Relaxed structures: P-31m BaSb2O6(10-11) on Pbcn BiVO4(010)

2 cells of BaSb2O6(10-11) on 3 of BiVO4(010), with [1-210] along [001]; the film is strained by +2.0% and −1.1% in the plane and −0.2% along its normal. The learned potential PET-MAD placed the film on the substrate, for up to three pairs of terminations. DFT then relaxed up to 6 Å on each side of the interface, with the rest of the substrate held and the rest of the film rigid, and the same atoms of each slab alone.

The interface (12 Ba, 24 Bi, 168 O, 24 Sb and 24 V atoms), relaxed in r2SCAN+rVV10:
252
Lattice="0 5.2567 0 -15.0413 0 0 0 0 57.6" pbc="T T F"
O -11.775 0.197 6.855
O -6.762 0.197 6.855
O -1.748 0.197 6.855
O -13.301 2.43 6.862
O -8.287 2.43 6.862
O -3.273 2.43 6.862
V -12.535 1.311 7.811
V -7.521 1.311 7.811
V -2.508 1.311 7.811
Bi -10.027 3.939 7.83
Bi -5.013 3.939 7.83
Bi 0.001 3.939 7.83
O -13.811 0.415 8.729
O -8.797 0.415 8.729
O -3.784 0.415 8.729
O -11.254 2.207 8.724
O -6.24 2.207 8.724
O -1.226 2.207 8.724
O -13.842 3.08 9.575
O -8.829 3.08 9.575
O -3.815 3.08 9.575
O -11.226 4.799 9.572
O -6.212 4.799 9.572
O -1.198 4.799 9.572
V -12.535 3.944 10.412
V -7.521 3.944 10.412
V -2.508 3.944 10.412
Bi -10.028 1.316 10.522
Bi -5.014 1.316 10.522
Bi 0 1.316 10.522
O -11.82 2.84 11.445
O -6.806 2.84 11.445
O -1.792 2.84 11.445
O -13.249 5.048 11.447
O -8.235 5.048 11.447
O -3.222 5.048 11.447
O -10.765 0.214 12.802
O -5.751 0.214 12.802
O -0.737 0.214 12.802
O -14.304 2.415 12.802
O -9.29 2.415 12.802
O -4.276 2.415 12.802
Bi -12.534 3.942 13.697
Bi -7.521 3.942 13.697
Bi -2.507 3.942 13.697
V -10.027 1.314 13.849
V -5.014 1.314 13.849
V 0 1.314 13.849
O -13.762 0.438 14.705
O -8.749 0.438 14.705
O -3.735 0.438 14.705
O -11.306 2.19 14.705
O -6.293 2.19 14.705
O -1.279 2.19 14.705
O -13.762 3.066 15.514
O -8.749 3.066 15.514
O -3.735 3.066 15.514
O -11.306 4.819 15.514
O -6.293 4.819 15.514
O -1.279 4.819 15.514
V -10.027 3.942 16.37
V -5.014 3.942 16.37
V 0 3.942 16.37
Bi -12.534 1.314 16.523
Bi -7.521 1.314 16.523
Bi -2.507 1.314 16.523
O -10.765 2.842 17.417
O -5.751 2.842 17.417
O -0.737 2.842 17.417
O -14.304 5.043 17.417
O -9.29 5.043 17.417
O -4.276 5.043 17.417
O -11.797 0.214 18.764
O -6.783 0.214 18.764
O -1.77 0.214 18.764
O -13.272 2.415 18.764
O -8.258 2.415 18.764
O -3.244 2.415 18.764
Bi -10.027 3.942 19.659
Bi -5.014 3.942 19.659
Bi 0 3.942 19.659
V -12.534 1.314 19.812
V -7.521 1.314 19.812
V -2.507 1.314 19.812
O -13.813 0.438 20.667
O -8.799 0.438 20.667
O -3.786 0.438 20.667
O -11.256 2.19 20.667
O -6.242 2.19 20.667
O -1.228 2.19 20.667
O -13.813 3.066 21.477
O -8.799 3.066 21.477
O -3.786 3.066 21.477
O -11.256 4.819 21.477
O -6.242 4.819 21.477
O -1.228 4.819 21.477
V -12.534 3.942 22.333
V -7.521 3.942 22.333
V -2.507 3.942 22.333
Bi -10.027 1.314 22.485
Bi -5.014 1.314 22.485
Bi 0 1.314 22.485
O -11.797 2.842 23.38
O -6.783 2.842 23.38
O -1.77 2.842 23.38
O -13.272 5.043 23.38
O -8.258 5.043 23.38
O -3.244 5.043 23.38
O -10.732 0.201 24.681
O -5.735 0.201 24.716
O -4.291 2.442 24.669
O -0.759 0.209 24.759
O -14.223 2.326 24.774
O -9.348 2.422 24.762
Bi -12.488 3.909 25.598
Bi -7.569 3.927 25.636
Bi -2.56 3.912 25.594
V -5.021 1.338 25.725
V -10.051 1.279 25.785
V -0.011 1.285 25.808
O -8.664 0.475 26.554
O -3.711 0.509 26.573
O -6.323 2.146 26.565
O -11.399 2.153 26.567
O -1.293 2.215 26.6
O -13.921 0.316 26.774
O -3.835 3.158 27.333
O -11.134 4.874 27.272
O -13.76 2.992 27.441
O -8.929 3.068 27.498
O -6.273 4.738 27.466
O -1.349 4.852 27.595
V -14.995 3.982 28.285
V -10.119 3.989 28.341
Bi -7.407 1.184 28.421
Bi -2.601 1.22 28.401
V -5.001 3.877 28.406
Bi -12.608 1.498 28.542
O -5.463 2.498 29.29
O -0.714 2.741 29.251
O -11.259 3.145 29.305
O -4.098 4.943 29.337
O -9.279 5.165 29.297
O -14.138 4.808 29.383
O -6.689 4.92 30.094
O -1.497 0.51 30.571
O -13.598 1.836 30.669
O -8.853 2.845 30.653
Sb -0.417 2.105 31.169
Sb -8.201 4.641 31.198
O -2.216 3.029 31.496
Ba -12.432 4.556 31.739
O -9.839 0.306 31.791
Ba -4.968 1.959 31.825
O -14.897 3.745 32.127
O -7.404 0.92 32.29
Sb -1.581 4.718 32.299
Sb -9.02 2.005 32.461
O -3.416 0.093 32.771
O -0.489 1.05 32.846
O -10.836 2.739 32.829
O -7.879 3.598 32.861
O -12.073 0.512 34.172
O -4.563 3.145 34.176
O -1.697 4.165 34.226
O -9.183 1.564 34.383
Sb -11.055 2.139 34.72
Sb -3.526 4.764 34.694
O -5.232 0.52 34.965
O -12.762 3.149 34.965
Ba -0.274 2.14 35.288
Ba -7.792 4.744 35.295
O -2.826 1.14 35.592
O -10.357 3.77 35.623
Sb -4.533 2.135 35.903
Sb -12.053 4.763 35.903
O -13.896 0.128 36.386
O -11.023 1.13 36.418
O -6.375 2.756 36.386
O -3.502 3.759 36.418
O -7.51 0.517 37.767
O -4.633 1.518 37.8
O -15.031 3.146 37.767
O -12.154 4.146 37.8
Sb -6.476 2.139 38.283
Sb -13.997 4.767 38.283
O -0.664 0.512 38.594
O -8.185 3.14 38.594
Ba -10.73 2.139 38.886
Ba -3.21 4.767 38.886
O -13.275 1.135 39.182
O -5.754 3.763 39.182
Sb -14.984 2.135 39.492
Sb -7.464 4.763 39.492
O -9.306 0.128 39.975
O -6.433 1.13 40.007
O -1.786 2.756 39.975
O -13.953 3.759 40.007
O -2.92 0.517 41.356
O -0.044 1.518 41.389
O -10.441 3.146 41.356
O -7.564 4.146 41.389
Sb -1.887 2.139 41.872
Sb -9.407 4.767 41.872
O -11.116 0.512 42.183
O -3.595 3.14 42.183
Ba -6.14 2.139 42.475
Ba -13.661 4.767 42.475
O -8.685 1.135 42.771
O -1.165 3.763 42.771
Sb -10.395 2.135 43.08
Sb -2.874 4.763 43.08
O -4.717 0.128 43.564
O -1.843 1.13 43.596
O -12.237 2.756 43.564
O -9.364 3.759 43.596
O -13.372 0.517 44.945
O -5.851 3.146 44.945
O -10.495 1.518 44.978
O -2.975 4.146 44.978
Sb -12.338 2.139 45.46
Sb -4.818 4.767 45.46
O -6.526 0.512 45.772
O -14.047 3.14 45.772
Ba -1.543 2.095 46.006
Ba -9.063 4.723 46.006
O -4.102 1.142 46.361
O -11.622 3.771 46.361
Sb -5.805 2.136 46.686
Sb -13.326 4.765 46.686
O -0.096 0.171 47.15
O -7.616 2.8 47.15
O -12.304 1.149 47.206
O -4.783 3.777 47.206
O -8.827 0.571 48.346
O -1.306 3.199 48.346
O -5.935 1.54 48.606
O -13.456 4.168 48.606
Sb -7.801 2.157 49.039
Sb -0.281 4.785 49.039
O -2.038 0.489 49.164
O -9.558 3.118 49.164
Ba -12.003 2.06 49.686
Ba -4.482 4.688 49.686
O -14.757 1.193 49.995
Sb -1.456 2.201 50.024
O -7.237 3.821 49.995
Sb -8.977 4.83 50.024
O -7.943 1.123 50.716
O -3.167 2.535 50.697
O -0.422 3.751 50.716
O -10.688 5.163 50.697

The strained slab of P-31m BaSb2O6(10-11) alone (12 Ba, 72 O and 24 Sb atoms), relaxed in r2SCAN+rVV10:
108
Lattice="0 5.2567 0 -15.0413 0 0 0 0 33.6" pbc="T T F"
O -1.447 0.519 6.789
O -13.746 1.712 6.8
O -8.968 3.147 6.789
O -6.225 4.34 6.8
O -9.656 0.447 7.493
Sb -0.404 2.058 7.478
O -2.135 3.076 7.493
Sb -7.925 4.687 7.478
Ba -4.872 2.199 7.798
Ba -12.392 4.828 7.798
O -7.339 1.144 8.324
O -14.86 3.773 8.324
Sb -9.091 2.102 8.454
Sb -1.57 4.73 8.454
O -3.44 0.079 8.88
O -10.96 2.707 8.88
O -0.555 1.064 9.15
O -8.075 3.692 9.15
O -12.108 0.485 10.284
O -9.28 1.458 10.334
O -4.587 3.114 10.284
O -1.759 4.087 10.334
Sb -11.088 2.122 10.8
Sb -3.567 4.75 10.8
O -5.263 0.492 11.124
O -12.783 3.12 11.124
Ba -0.305 2.169 11.487
Ba -7.826 4.797 11.487
O -2.846 1.116 11.704
O -10.367 3.744 11.704
Sb -4.545 2.121 12.024
Sb -12.066 4.749 12.024
O -13.909 0.114 12.507
O -11.035 1.116 12.539
O -6.388 2.743 12.507
O -3.514 3.745 12.539
O -7.523 0.503 13.888
O -4.646 1.504 13.921
O -0.002 3.132 13.888
O -12.167 4.133 13.921
Sb -6.489 2.125 14.404
Sb -14.01 4.753 14.404
O -0.677 0.498 14.715
O -8.198 3.126 14.715
Ba -10.743 2.125 15.007
Ba -3.222 4.753 15.007
O -13.288 1.121 15.303
O -5.767 3.749 15.303
Sb -14.997 2.121 15.612
Sb -7.476 4.749 15.612
O -9.319 0.114 16.096
O -6.445 1.116 16.128
O -1.798 2.743 16.096
O -13.966 3.745 16.128
O -2.933 0.503 17.477
O -0.056 1.504 17.51
O -10.454 3.132 17.477
O -7.577 4.133 17.51
Sb -1.899 2.125 17.992
Sb -9.42 4.753 17.992
O -11.129 0.498 18.304
O -3.608 3.126 18.304
Ba -6.153 2.125 18.596
Ba -13.674 4.753 18.596
O -8.698 1.121 18.892
O -1.177 3.749 18.892
Sb -10.407 2.121 19.201
Sb -2.887 4.749 19.201
O -4.729 0.114 19.685
O -1.856 1.116 19.716
O -12.25 2.743 19.685
O -9.376 3.745 19.716
O -13.385 0.503 21.066
O -10.508 1.504 21.099
O -5.864 3.132 21.066
O -2.987 4.133 21.099
Sb -12.351 2.125 21.581
Sb -4.83 4.753 21.581
O -6.539 0.498 21.892
O -14.059 3.126 21.892
Ba -1.555 2.081 22.126
Ba -9.076 4.709 22.126
O -4.114 1.128 22.482
O -11.635 3.757 22.482
Sb -5.818 2.122 22.807
Sb -13.338 4.751 22.807
O -0.108 0.157 23.271
O -12.316 1.135 23.327
O -7.629 2.786 23.271
O -4.796 3.763 23.327
O -8.839 0.557 24.467
O -1.319 3.185 24.467
O -5.947 1.526 24.727
O -13.468 4.154 24.727
Sb -7.814 2.143 25.16
Sb -0.293 4.772 25.16
O -2.05 0.475 25.285
O -9.571 3.104 25.285
Ba -12.015 2.046 25.807
Ba -4.495 4.674 25.807
O -14.77 1.179 26.116
Sb -1.469 2.187 26.145
O -7.249 3.807 26.116
Sb -8.989 4.816 26.145
O -7.955 1.109 26.837
O -3.18 2.521 26.818
O -0.435 3.737 26.837
O -10.701 5.149 26.818
